Relaxed structures: P63/mmc Ti2AlC(0001) on Fd-3m YRh2(111)

3 cells of Ti2AlC(0001) on 1 of YRh2(111), with [01-10] along [10-1]; the film is strained by +0.1% and +0.1% in the plane and +0.0% along its normal. The learned potential PET-MAD placed the film on the substrate, for up to three pairs of terminations. DFT then relaxed up to 6 Å on each side of the interface, with the rest of the substrate held and the rest of the film rigid, and the same atoms of each slab alone.

The interface (6 Al, 6 C, 12 Rh, 12 Ti and 6 Y atoms), relaxed in r2SCAN+rVV10:
42
Lattice="5.2905 0 0 -2.6452 4.5817 0 0 0 38.4" pbc="T T F"
Rh 1.311 0.756 7.106
Rh 3.977 0.752 7.101
Rh 2.642 3.064 7.104
Y -0.003 3.051 8.273
Rh 2.647 1.525 9.18
Y 2.644 4.578 9.624
Rh -1.303 2.3 11.267
Rh 1.306 2.297 11.271
Rh 0.001 4.558 11.268
Y 0 0 12.905
Rh 0.005 3.053 13.46
Y 2.652 1.524 13.881
Rh 0.014 1.52 15.608
Rh -1.313 3.816 15.614
Rh 1.339 3.817 15.608
Y 2.659 1.525 17.069
Rh -2.631 4.58 17.876
Y 0.018 3.051 18.139
Al 1.352 0.726 19.947
Al 4.012 0.783 19.945
Al 2.632 3.059 19.947
Ti 0.027 3.051 22.087
Ti 2.67 1.523 22.261
Ti -2.618 4.575 22.288
C 0.903 1.538 23.362
C -1.721 3.046 23.362
C 0.897 4.565 23.36
Ti -0.849 1.536 24.505
Ti 1.777 3.051 24.506
Ti -0.845 4.567 24.506
Al 2.674 1.526 26.774
Al 0.029 3.054 26.774
Al -2.617 4.581 26.774
Ti -0.854 1.526 29.032
Ti 1.791 3.053 29.032
Ti -0.854 4.58 29.032
C 0.909 1.525 30.18
C -1.736 3.053 30.18
C 0.909 4.58 30.18
Ti 2.671 1.525 31.33
Ti 0.026 3.052 31.33
Ti -2.619 4.579 31.33

The strained slab of P63/mmc Ti2AlC(0001) alone (6 Al, 6 C and 12 Ti atoms), relaxed in r2SCAN+rVV10:
24
Lattice="5.2905 0 0 -2.6452 4.5817 0 0 0 25.6" pbc="T T F"
Al -0.85 1.526 7.126
Al 1.795 3.053 7.126
Al -0.851 4.58 7.126
Ti 2.674 1.522 9.35
Ti 0.029 3.05 9.35
Ti -2.617 4.577 9.35
C 0.91 1.523 10.511
C -1.735 3.05 10.511
C 0.91 4.577 10.511
Ti -0.852 1.524 11.647
Ti 1.793 3.052 11.647
Ti -0.852 4.579 11.647
Al 2.674 1.524 13.916
Al 0.029 3.051 13.916
Al -2.616 4.579 13.916
Ti -0.854 1.524 16.175
Ti 1.792 3.051 16.175
Ti -0.854 4.578 16.175
C 0.909 1.523 17.322
C -1.736 3.05 17.322
C 0.909 4.578 17.322
Ti 2.672 1.523 18.472
Ti 0.026 3.05 18.472
Ti -2.619 4.577 18.472

The interface (6 Al, 6 C, 12 Rh, 12 Ti and 6 Y atoms), relaxed in r2SCAN+rVV10:
42
Lattice="5.2905 0 0 -2.6452 4.5817 0 0 0 40.32" pbc="T T F"
Y 0.018 3.054 7.38
Rh 1.309 0.745 8.767
Rh 3.999 0.751 8.776
Rh 2.653 3.078 8.77
Y 0.001 3.056 10.506
Rh 2.645 1.528 10.849
Y -0.001 0 11.457
Rh 2.645 0 13.076
Rh -1.323 2.291 13.076
Rh 1.323 2.291 13.076
Y 5.288 0.003 14.726
Rh -0.005 3.056 15.222
Y 2.643 1.529 15.737
Rh -0.053 1.543 17.373
Rh 1.339 3.786 17.372
Rh -1.302 3.86 17.367
Y 2.637 1.535 18.881
Rh 5.284 0.001 19.619
Ti 1.695 0.035 21.609
Ti 4.423 1.474 21.608
Ti 1.818 3.119 21.61
C 3.528 0.017 22.779
C 0.88 1.541 22.779
C -1.764 3.071 22.779
Ti 2.644 1.542 23.929
Ti 0 3.07 23.904
Ti 0 0.015 23.96
Al 1.761 0.013 26.194
Al -0.884 1.54 26.194
Al 1.761 3.067 26.194
Ti -0.001 0.01 28.442
Ti 2.644 1.537 28.442
Ti -0.001 3.065 28.442
C 3.526 0.009 29.588
C 0.881 1.536 29.588
C -1.764 3.064 29.588
Ti 1.763 0.01 30.749
Ti -0.883 1.537 30.749
Ti 1.763 3.064 30.749
Al 0.007 0.01 32.981
Al 2.653 1.537 32.981
Al 0.007 3.064 32.981

The strained slab of P63/mmc Ti2AlC(0001) alone (6 Al, 6 C and 12 Ti atoms), relaxed in r2SCAN+rVV10:
24
Lattice="5.2905 0 0 -2.6452 4.5817 0 0 0 25.6" pbc="T T F"
Ti 1.76 0.032 7.132
Ti -0.886 1.559 7.132
Ti 1.759 3.086 7.132
C 3.522 0.03 8.25
C 0.877 1.557 8.25
C -1.769 3.084 8.25
Ti -0.004 0.032 9.422
Ti 2.641 1.559 9.422
Ti -0.004 3.086 9.422
Al 1.756 0.027 11.684
Al -0.89 1.554 11.684
Al 1.756 3.082 11.684
Ti -0.006 0.025 13.932
Ti 2.639 1.552 13.932
Ti -0.006 3.079 13.932
C 3.521 0.024 15.078
C 0.875 1.551 15.078
C -1.77 3.078 15.078
Ti 1.757 0.024 16.239
Ti -0.888 1.551 16.239
Ti 1.757 3.079 16.239
Al 0.002 0.024 18.471
Al 2.647 1.551 18.471
Al 0.002 3.079 18.471

The interface (6 Al, 6 C, 12 Rh, 12 Ti and 6 Y atoms), relaxed in r2SCAN+rVV10:
42
Lattice="5.2905 0 0 -2.6452 4.5817 0 0 0 38.4" pbc="T T F"
Rh 0.01 0.001 6.693
Y 0 3.045 7.145
Rh 3.96 0.768 8.745
Rh 2.638 3.037 8.74
Rh 1.336 0.755 8.751
Y 0 3.05 10.386
Rh 2.647 1.525 10.924
Y 2.645 4.577 11.41
Rh 2.645 0 13.081
Rh -1.323 2.291 13.081
Rh 1.323 2.291 13.081
Y -0.004 0.036 14.606
Rh -0.027 3.041 15.285
Y 2.575 1.596 15.667
Rh -1.555 3.981 17.386
Y 1.112 3.874 17.747
Rh -0.242 1.634 18.118
Rh 2.42 1.599 18.469
Ti -1.562 3.859 20.288
Ti 3.739 0.859 20.436
Ti 1.06 2.297 20.442
C 0.187 3.869 21.526
C 0.219 0.796 21.57
C 2.857 2.35 21.584
Ti 1.97 0.796 22.709
Ti -0.675 2.354 22.712
Ti 1.969 3.862 22.695
Al 3.732 0.811 24.969
Al 1.087 2.339 24.969
Al -1.558 3.866 24.969
Ti 1.971 0.809 27.217
Ti -0.675 2.336 27.217
Ti 1.971 3.863 27.217
C 0.207 0.808 28.363
C 2.852 2.335 28.363
C 0.207 3.862 28.363
Ti 3.734 0.808 29.524
Ti 1.089 2.336 29.524
Ti -1.556 3.863 29.524
Al 1.979 0.808 31.756
Al -0.666 2.336 31.756
Al 1.979 3.863 31.756
